Relaxed structures: Fm-3m NaI(100) on Fm-3m PbTe(100)

1 cell of NaI(100) on 1 of PbTe(100), with [01-1] along [011]; the film is strained by +2.0% and +2.0% in the plane and −0.6% along its normal. The learned potential PET-MAD placed the film on the substrate, for up to three pairs of terminations. DFT then relaxed up to 6 Å on each side of the interface, with the rest of the substrate held and the rest of the film rigid, and the same atoms of each slab alone.

The interface (6 I, 6 Na, 7 Pb and 7 Te atoms), relaxed in r2SCAN+rVV10:
26
Lattice="4.6017 0 0 0 4.6017 0 0 0 51.84" pbc="T T F"
Te 2.296 2.303 6.597
Pb 4.596 0.011 6.747
Pb 2.304 2.302 9.719
Te 0 4.597 9.819
Pb 0 0 13.112
Te 2.301 2.301 13.112
Te 0 0 16.366
Pb 2.301 2.301 16.366
Pb 0 0 19.62
Te 2.301 2.301 19.62
Pb 2.302 2.294 22.926
Te 0.001 4.595 22.863
Pb 0.001 4.591 25.995
Te 2.301 2.293 26.118
Na 2.3 2.291 29.357
I 0 4.593 29.413
I 2.305 2.297 32.554
Na 0.005 4.599 32.588
Na 2.304 2.297 35.743
I 0.003 4.598 35.743
I 2.304 2.297 38.914
Na 0.003 4.598 38.914
Na 2.318 2.304 42.113
I 0.005 4.599 42.051
Na 0.01 4.598 45.136
I 2.309 2.296 45.297

The strained slab of Fm-3m NaI(100) alone (6 I and 6 Na atoms), relaxed in r2SCAN+rVV10:
12
Lattice="4.6017 0 0 0 4.6017 0 0 0 30.24" pbc="T T F"
I 0.009 4.594 7.159
Na 2.314 2.288 7.314
Na 0.007 4.592 10.33
I 2.306 2.299 10.395
Na 2.304 2.299 13.528
I 0.004 4.599 13.528
I 2.304 2.299 16.699
Na 0.004 4.599 16.699
I 0.005 4.601 19.835
Na 2.319 2.305 19.897
Na 0.011 4.599 22.92
I 2.31 2.297 23.081
